Relaxed surfaces of BeTe (F-43m)

Miller indices refer to the conventional cell with roughly a = 5.7 Å. A slab's termination, or an adsorbate's site, needn't be the most stable one. Unless it was free, the lattice is the bulk crystal's, which may come from another functional.

A (100) slab with Te2 beyond the crystal's formula (10 Be and 12 Te atoms), relaxed in r2SCAN:
22
Lattice="5.6582 0 0 0 5.6582 0 0 0 28.4055" pbc="T T F"
Te 3.839 1.01 7.107
Te 1.819 4.648 7.107
Be 0 0 8.532
Be 2.829 2.829 8.532
Te 1.35 1.479 9.958
Te 4.308 4.179 9.958
Be 2.829 0 11.312
Be 0 2.829 11.432
Te 4.23 1.401 12.786
Te 1.428 4.257 12.786
Be 0 0 14.203
Be 2.829 2.829 14.203
Te 1.428 1.401 15.62
Te 4.23 4.257 15.62
Be 0 2.829 16.973
Be 2.829 0 17.094
Te 4.308 1.479 18.447
Te 1.35 4.179 18.447
Be 0 0 19.873
Be 2.829 2.829 19.873
Te 1.819 1.01 21.299
Te 3.839 4.648 21.299

A (100) slab with Te4 beyond the crystal's formula (8 Be and 12 Te atoms), relaxed in r2SCAN:
20
Lattice="5.6582 0 0 0 5.6582 0 0 0 31.2346" pbc="T T F"
Te 2.829 2.971 8.363
Te 1.268 1.409 9.978
Te 4.391 4.532 9.978
Be 2.829 0.141 11.373
Be 0 2.971 11.373
Te 4.244 1.555 12.789
Te 1.414 4.386 12.789
Be 0 0.141 14.201
Be 2.829 2.971 14.205
Te 1.415 1.555 15.617
Te 4.244 4.386 15.617
Be 2.829 0.141 17.033
Be 0 2.971 17.03
Te 4.243 1.555 18.445
Te 1.415 4.386 18.445
Be 0 0.141 19.862
Be 2.829 2.971 19.861
Te 1.561 1.409 21.256
Te 4.097 4.532 21.256
Te 0 2.971 22.871

A (100) slab (10 Be and 10 Te atoms), relaxed in r2SCAN:
20
Lattice="5.6582 0 0 0 5.6582 0 0 0 28.4055" pbc="T T F"
Be 0 0 8.396
Te 1.559 1.559 8.454
Te 4.1 4.099 8.454
Be 2.829 0 9.945
Be 0 2.829 9.946
Te 4.25 1.407 11.377
Te 1.408 4.251 11.377
Be 0 0 12.795
Be 2.829 2.829 12.784
Te 1.415 1.418 14.203
Te 4.244 4.24 14.203
Be 2.829 0 15.611
Be 0 2.829 15.622
Te 4.237 1.407 17.028
Te 1.421 4.251 17.028
Be 0 0 18.461
Be 2.829 2.829 18.459
Be 2.829 0 20.01
Te 1.271 1.559 19.951
Te 4.388 4.099 19.951
